Relaxed structures: Fm-3m KI(100) on Fm-3m KCl(100)

4 cells of KI(100) on 5 of KCl(100), with [01-1] along [01-3]; the film is strained by −0.5% and −0.5% in the plane and +0.4% along its normal. The learned potential PET-MAD placed the film on the substrate, for up to three pairs of terminations. DFT then relaxed up to 6 Å on each side of the interface, with the rest of the substrate held and the rest of the film rigid, and the same atoms of each slab alone.

The interface (30 Cl, 24 I and 54 K atoms), relaxed in r2SCAN+rVV10:
108
Lattice="4.4126 8.8252 0 -8.8252 4.4126 0 0 0 50.4" pbc="T T F"
Cl -0.002 0.002 6.887
K -2.207 2.208 6.912
Cl -4.415 4.414 6.887
Cl -0.002 4.414 6.887
K -6.62 6.621 6.912
K -2.207 6.621 6.912
K 2.205 6.621 6.912
Cl -4.415 8.827 6.887
Cl -0.002 8.827 6.887
K -2.207 11.033 6.912
Cl -2.204 2.209 10.005
K -8.818 4.418 10.004
K -4.405 4.418 10.004
K 0.007 4.418 10.004
Cl -6.617 6.622 10.005
Cl -2.204 6.622 10.005
Cl 2.209 6.622 10.005
K -4.405 8.83 10.004
K 0.007 8.83 10.004
Cl -2.204 11.035 10.005
Cl 0 0 13.129
K -2.206 2.206 13.129
Cl -4.413 4.413 13.129
Cl 0 4.413 13.129
K -6.619 6.619 13.129
K -2.206 6.619 13.129
K 2.206 6.619 13.129
Cl -4.413 8.825 13.129
Cl 0 8.825 13.129
K -2.206 11.031 13.129
K 0 0 16.249
Cl -2.206 2.206 16.249
K -4.413 4.413 16.249
K 0 4.413 16.249
Cl -6.619 6.619 16.249
Cl -2.206 6.619 16.249
Cl 2.206 6.619 16.249
K -4.413 8.825 16.249
K 0 8.825 16.249
Cl -2.206 11.031 16.249
Cl 4.402 8.828 19.327
K -2.256 2.196 19.372
Cl -4.421 4.445 19.371
Cl -0.044 4.396 19.379
K -6.628 6.648 19.374
K -2.208 6.605 19.402
K 2.21 6.571 19.354
Cl -4.375 8.811 19.37
Cl -0.005 8.777 19.374
K -2.181 11.031 19.352
K 4.393 8.832 22.347
Cl 2.268 6.486 22.408
Cl -2.116 11.09 22.407
Cl -2.354 2.151 22.467
K -0.096 4.335 22.509
K -4.482 4.508 22.498
Cl -6.661 6.729 22.47
K 0.047 8.698 22.494
K -4.284 8.871 22.492
Cl -2.195 6.589 22.679
K -4.214 2.115 25.885
K -2.061 6.505 25.907
K -6.463 8.711 25.873
I -0.867 3.219 25.974
I -5.338 5.346 25.974
I 1.225 7.679 25.973
I -3.199 9.781 25.962
K -4.245 13.104 26.179
I -6.448 8.71 29.423
I 0.171 10.918 29.429
K -0.933 3.207 29.475
K -5.337 5.401 29.475
I -2.042 6.497 29.453
K 1.25 7.602 29.472
K -3.135 9.792 29.468
I -4.247 13.117 29.542
I -0.939 3.186 32.975
I -5.352 5.393 32.975
K -2.042 6.496 32.975
I 1.267 7.599 32.975
K -6.455 8.702 32.975
I -3.146 9.805 32.975
K 0.164 10.908 32.975
K -4.249 13.114 32.975
K -0.939 3.186 36.493
K -5.352 5.393 36.493
I -2.042 6.496 36.493
K 1.267 7.599 36.493
I -6.455 8.702 36.493
K -3.146 9.805 36.493
I 0.164 10.908 36.493
I -4.249 13.114 36.493
I -0.934 3.195 39.984
I -5.346 5.401 39.984
K -2.035 6.501 40.01
I 1.272 7.607 39.984
K -6.447 8.708 40.01
I -3.14 9.813 39.984
K 0.171 10.914 40.01
K -4.241 13.12 40.01
K -0.938 3.19 43.46
K -5.35 5.397 43.46
I -2.042 6.504 43.523
K 1.269 7.603 43.46
I -6.455 8.71 43.523
K -3.144 9.809 43.46
I 0.164 10.916 43.523
I -4.249 13.123 43.523

The strained slab of Fm-3m KI(100) alone (24 I and 24 K atoms), relaxed in r2SCAN+rVV10:
48
Lattice="4.4126 8.8252 0 -8.8252 4.4126 0 0 0 30.72" pbc="T T F"
I -0.942 3.189 6.572
I -5.355 5.395 6.572
K -2.044 6.495 6.636
I 1.264 7.602 6.572
K -6.457 8.701 6.636
I -3.149 9.808 6.572
K 0.162 10.907 6.636
K -4.25 13.113 6.636
K -0.94 3.182 10.084
K -5.353 5.389 10.084
I -2.045 6.495 10.111
K 1.266 7.595 10.084
I -6.458 8.701 10.111
K -3.147 9.801 10.084
I 0.161 10.908 10.111
I -4.251 13.114 10.111
I -0.942 3.18 13.6
I -5.355 5.386 13.6
K -2.046 6.49 13.6
I 1.264 7.593 13.6
K -6.458 8.696 13.6
I -3.149 9.799 13.6
K 0.161 10.902 13.6
K -4.252 13.109 13.6
K -0.942 3.18 17.119
K -5.355 5.386 17.119
I -2.046 6.49 17.119
K 1.264 7.593 17.119
I -6.458 8.696 17.119
K -3.149 9.799 17.119
I 0.161 10.902 17.119
I -4.252 13.109 17.119
I -0.937 3.188 20.609
I -5.35 5.395 20.609
K -2.038 6.495 20.635
I 1.269 7.601 20.609
K -6.451 8.702 20.635
I -3.143 9.807 20.609
K 0.168 10.908 20.635
K -4.244 13.114 20.635
K -0.941 3.184 24.085
K -5.353 5.391 24.085
I -2.045 6.498 24.148
K 1.266 7.597 24.085
I -6.458 8.704 24.148
K -3.147 9.803 24.085
I 0.161 10.91 24.148
I -4.252 13.117 24.148
